Relaxed structures from a DFT study of gaseous SeH(OtBu); name: (tert-butoxo)hydridoselenium

They can include metastable forms and fragments. An ion may have rearranged or come apart. Learned potentials proposed many of the starting structures.

The neutral form of SeH(OtBu) (4 C, 10 H, 1 O and 1 Se atoms, singlet), relaxed in ωB97X-D3(BJ):
16
pbc="F F F"
Se 2.721 0.294 0.028
H 2.72 1.054 1.292
C -1.195 0.825 -0.86
C -0.059 0.071 -0.169
C -0.234 0.097 1.348
C 0.038 -1.36 -0.695
O 1.119 0.832 -0.556
H -2.161 0.339 -0.654
H -1.239 1.864 -0.499
H -1.034 0.842 -1.948
H -0.247 1.136 1.714
H -1.184 -0.382 1.63
H 0.58 -0.446 1.85
H 0.873 -1.899 -0.221
H 0.193 -1.357 -1.784
H -0.89 -1.912 -0.476

The cation of SeH(OtBu) (4 C, 10 H, 1 O and 1 Se atoms, charge +1, doublet), relaxed in ωB97X-D3(BJ):
16
pbc="F F F"
Se 1.622 1.622 1.366
H 2.818 2.214 0.73
C -0.818 0.431 -1.331
C -0.069 -0.079 -0.11
C -0.861 0.062 1.177
C 0.515 -1.471 -0.302
O 1.166 0.824 -0.065
H -1.69 -0.217 -1.504
H -1.177 1.46 -1.179
H -0.18 0.397 -2.225
H -1.212 1.095 1.336
H -1.756 -0.573 1.105
H -0.296 -0.288 2.058
H 1.105 -1.783 0.573
H 1.147 -1.512 -1.2
H -0.313 -2.184 -0.429

The anion of SeH(OtBu) (4 C, 10 H, 1 O and 1 Se atoms, charge -1, doublet), relaxed in ωB97X-D3(BJ):
16
pbc="F F F"
Se 3.139 -0.067 0.372
H 3.061 1.156 1.173
C -1.275 0.81 -0.889
C -0.071 0.127 -0.201
C -0.303 0.136 1.325
C 0.009 -1.335 -0.691
O 1.059 0.851 -0.556
H -2.229 0.301 -0.658
H -1.343 1.859 -0.556
H -1.126 0.808 -1.981
H -0.373 1.178 1.679
H -1.228 -0.399 1.613
H 0.556 -0.336 1.826
H 0.855 -1.841 -0.2
H 0.189 -1.348 -1.779
H -0.918 -1.9 -0.476

The neutral form of Se(OtBu) (4 C, 9 H, 1 O and 1 Se atoms, doublet), relaxed in ωB97X-D3(BJ):
15
pbc="F F F"
Se -0.408 -1.005 2.707
C 1.307 0.477 0.397
C -0.134 0.046 0.132
C -0.202 -1.342 -0.498
C -0.87 1.077 -0.721
O -0.887 0.053 1.387
H 1.859 0.549 -0.552
H 1.327 1.462 0.89
H 1.82 -0.252 1.042
H 0.3 -2.085 0.141
H 0.297 -1.336 -1.479
H -1.25 -1.647 -0.639
H -1.919 0.777 -0.864
H -0.391 1.164 -1.709
H -0.852 2.062 -0.233

The cation of Se(OtBu) (4 C, 9 H, 1 O and 1 Se atoms, charge +1, triplet), relaxed in ωB97X-D3(BJ):
15
pbc="F F F"
Se -1.005 0.858 2.66
C 1.369 0.37 0.364
C -0.045 -0.079 0.06
C -0.141 -1.471 -0.524
C -0.895 0.952 -0.653
O -0.732 -0.278 1.482
H 1.913 0.451 -0.59
H 1.391 1.362 0.842
H 1.896 -0.361 0.993
H 0.406 -2.201 0.089
H 0.315 -1.45 -1.526
H -1.188 -1.789 -0.63
H -1.942 0.627 -0.73
H -0.501 1.071 -1.675
H -0.842 1.938 -0.163

The anion of Se(OtBu) (4 C, 9 H, 1 O and 1 Se atoms, charge -1, singlet), relaxed in ωB97X-D3(BJ):
15
pbc="F F F"
Se -0.32 -1.078 2.768
C 1.3 0.486 0.383
C -0.157 0.05 0.164
C -0.2 -1.334 -0.501
C -0.873 1.074 -0.729
O -0.887 0.062 1.376
H 1.856 0.515 -0.571
H 1.324 1.488 0.842
H 1.791 -0.213 1.075
H 0.255 -2.078 0.17
H 0.336 -1.331 -1.467
H -1.248 -1.632 -0.674
H -1.925 0.775 -0.871
H -0.389 1.154 -1.719
H -0.861 2.064 -0.245
